Relaxed surfaces of HgCd4S5 (I-4)

Miller indices refer to the conventional cell with roughly a = 9.3 Å, c = 5.9 Å. A slab's termination, or an adsorbate's site, needn't be the most stable one. Unless it was free, the lattice is the bulk crystal's, which may come from another functional.

A (210) slab (20 Cd, 5 Hg and 25 S atoms), relaxed in r2SCAN+rVV10:
50
Lattice="5.8605 0 0 0 20.7116 0 0 0 22.6975" pbc="T T F"
S 4.371 0.002 7.005
S 4.429 8.316 7.024
S 4.424 4.086 7.061
S 4.407 12.439 7.057
S 4.415 16.577 7.074
Hg 3.33 6.209 7.64
Cd 3.185 2.057 7.691
Cd 3.229 10.368 7.653
Cd 3.235 14.508 7.676
Cd 3.214 18.634 7.665
Hg 5.621 0.001 9.18
Cd 5.752 4.129 9.212
S 1.365 6.198 9.244
Cd 5.773 8.272 9.163
Cd 5.739 12.428 9.192
Cd 5.755 16.589 9.207
S 1.346 2.05 9.341
S 1.354 10.359 9.276
S 1.342 14.503 9.288
S 1.355 18.663 9.307
S 4.324 4.142 11.349
Cd 2.835 6.211 11.303
S 4.321 8.28 11.288
Cd 2.828 10.342 11.336
S 4.34 12.396 11.345
Hg 2.872 14.498 11.349
S 4.321 0.005 11.41
Cd 2.835 2.074 11.395
S 4.34 16.6 11.353
Cd 2.828 18.654 11.361
S 1.346 6.235 13.356
S 1.355 10.333 13.39
S 1.342 14.494 13.409
S 1.354 18.637 13.421
Cd 5.773 0.013 13.535
S 1.365 2.087 13.453
Cd 5.752 4.156 13.486
Hg 5.621 8.284 13.517
Cd 5.755 12.407 13.491
Cd 5.739 16.568 13.505
Cd 3.185 6.228 15.006
Cd 3.214 10.362 15.033
Cd 3.235 14.488 15.021
Cd 3.229 18.628 15.044
Hg 3.33 2.076 15.058
S 4.424 4.199 15.636
S 4.415 12.419 15.624
S 4.407 16.557 15.641
S 4.371 8.283 15.692
S 4.429 20.68 15.674

A (132) slab (20 Cd, 5 Hg and 25 S atoms), relaxed in r2SCAN+rVV10 with the first 10 atoms held:
50
Lattice="7.1752 0 0 -2.3885 16.9132 0 0 0 22.6988" pbc="T T F"
Cd 5.978 3.382 11.344
S 1.188 4.236 11.333
S 3.59 7.592 11.349
Hg 3.59 10.149 11.349
S -1.174 11.001 11.349
S 1.199 14.377 11.349
Cd 1.198 16.909 11.347
S 5.97 0.853 11.366
Cd 1.197 6.769 11.354
Cd -1.189 13.534 11.352
S 6.012 0.819 6.987
S 1.268 4.137 7.057
S 3.688 7.583 7.061
S -1.135 10.95 7.061
S 1.281 14.32 7.055
Cd 1.483 16.691 7.645
Cd 6.263 3.177 7.659
Hg 1.572 6.497 7.673
Cd 3.881 9.958 7.68
Cd -0.881 13.319 7.662
Hg 7.07 0.067 9.141
Cd 2.358 3.387 9.211
Cd 4.77 6.797 9.201
Cd -0.046 10.158 9.186
Cd 2.369 13.575 9.204
S 2.36 0.852 9.296
S 4.747 4.253 9.298
S -0.012 7.626 9.297
S 2.338 11.034 9.294
S 4.767 14.402 9.3
S 2.358 0.88 13.387
S 4.751 4.245 13.394
S -0.024 7.621 13.407
S 2.337 11.036 13.41
S 4.779 14.388 13.407
Cd 7.15 0.01 13.504
Cd 4.751 6.782 13.5
Cd -0.045 10.16 13.493
Cd 2.379 13.579 13.493
Hg 2.289 3.457 13.563
Cd 6.263 3.163 15.04
Cd 3.866 9.931 15.015
Hg -0.81 13.264 15.039
Cd 1.498 16.731 15.024
Cd 1.504 6.559 15.056
S 6.057 0.794 15.637
S 3.667 7.561 15.635
S -1.138 10.904 15.643
S 1.303 14.356 15.643
S 1.226 4.2 15.713

A (310) slab (32 Cd, 8 Hg and 40 S atoms), relaxed in r2SCAN+rVV10 with the first 30 atoms held:
80
Lattice="11.721 0 0 2.9303 14.6453 0 0 0 26.0962" pbc="T T F"
S 1.454 2.634 10.981
S 7.314 2.634 10.981
Cd 5.865 0.584 11.292
Cd 11.726 0.584 11.292
S 4.395 13.181 11.584
S 10.256 13.181 11.584
Cd 2.935 11.133 11.876
Cd 8.796 11.133 11.876
S 4.384 9.082 12.186
S 10.245 9.082 12.186
Cd 2.925 7.031 12.465
Cd 8.786 7.031 12.465
S 4.407 4.996 12.753
S 10.267 4.996 12.753
Hg 2.93 2.929 13.048
Hg 8.791 2.929 13.048
S 4.407 0.862 13.343
S 10.267 0.862 13.343
Cd 5.856 13.473 13.632
Cd 11.716 13.473 13.632
S 7.314 11.421 13.911
S 13.175 11.421 13.911
Cd 5.865 9.371 14.221
Cd 11.726 9.371 14.221
S 1.465 7.323 14.513
S 7.326 7.323 14.513
Cd 5.865 5.275 14.805
Cd 11.726 5.275 14.805
S 1.454 3.224 15.115
S 7.314 3.224 15.115
S 10.313 12.692 7.178
S 4.557 12.505 7.402
S 10.369 8.516 7.836
S 4.521 8.411 7.876
Cd 9.244 10.739 8.034
Hg 2.89 13.915 8.159
Cd 3.313 10.481 8.292
S 4.501 4.401 8.52
S 10.486 4.525 8.456
Cd 9.194 6.622 8.816
Cd 3.289 6.509 8.854
S 4.573 0.295 9.148
Cd 9.109 2.779 9.323
Cd 11.344 12.923 9.32
S 10.024 0.399 9.371
Cd 3.395 2.4 9.407
Cd 6.022 12.991 9.545
S 7.378 10.841 9.788
S 13.16 10.999 9.829
Hg 5.817 8.845 10.016
Hg 11.597 8.949 9.97
S 7.318 6.737 10.426
S 1.423 6.836 10.442
Cd 5.822 4.698 10.635
Cd 11.752 4.735 10.659
Cd 11.731 1.152 15.44
Cd 5.843 1.131 15.457
S 4.363 13.727 15.651
S 10.24 13.709 15.673
Hg 2.886 11.61 16.071
Hg 8.676 11.601 16.132
S 10.224 9.531 16.263
S 4.459 9.638 16.316
Cd 3.094 7.495 16.554
Cd 3.406 3.439 16.683
S 10.01 5.47 16.718
Cd 9.099 3.095 16.784
Cd 8.411 7.607 16.774
S 4.576 5.549 16.948
Cd 12.115 13.903 17.264
Cd 6.234 13.973 17.26
S 4.517 1.445 17.567
S 10.474 1.345 17.651
Cd 12.101 9.977 17.813
Hg 11.677 6.566 17.941
Cd 6.335 9.818 18.066
S 13.348 12.023 18.248
S 7.411 12.061 18.233
S 1.631 7.961 18.704
S 7.398 7.86 18.921

A (121) slab (16 Cd, 4 Hg and 20 S atoms), relaxed in r2SCAN+rVV10 with the first 16 atoms held:
40
Lattice="7.1752 0 0 -3.5851 10.3579 0 0 0 27.3991" pbc="T T F"
S -0.009 6.631 11.228
Cd 4.782 5.797 11.41
S 4.774 3.322 11.936
Cd 2.39 2.479 12.09
S -1.194 10.356 12.598
Cd 3.593 9.531 12.769
S 3.607 7.049 13.273
Hg 1.197 6.214 13.444
S 1.197 3.708 13.955
Cd 5.979 2.903 14.124
S 5.969 0.417 14.611
Cd 0 9.941 14.792
S -0.008 7.467 15.319
Cd 4.783 6.623 15.472
S 4.784 4.143 15.981
Cd 2.397 3.317 16.152
S -0.007 6.107 7.062
S 4.761 2.466 7.685
Cd 5.244 4.897 7.731
S -1.101 9.572 8.412
Cd 2.614 1.663 8.584
Cd 1.11 5.545 9.112
S 3.574 6.206 9.235
Cd 3.955 8.651 9.162
Hg 5.95 2.115 9.825
S 1.138 3.07 9.985
Cd -0.012 9.084 10.616
S 2.38 9.98 10.607
S 2.432 0.845 16.737
Hg 7.075 0.225 16.855
S 3.643 7.916 17.36
Cd 1.209 7.22 17.481
S 0.996 4.632 17.876
Cd 5.815 3.541 18.239
Cd 3.978 0.096 18.522
S 6.137 1.202 18.974
Cd -1.912 7.257 19.098
Hg 2.84 4.754 19.293
S 0.255 8.238 19.597
S 4.939 5.006 20.234
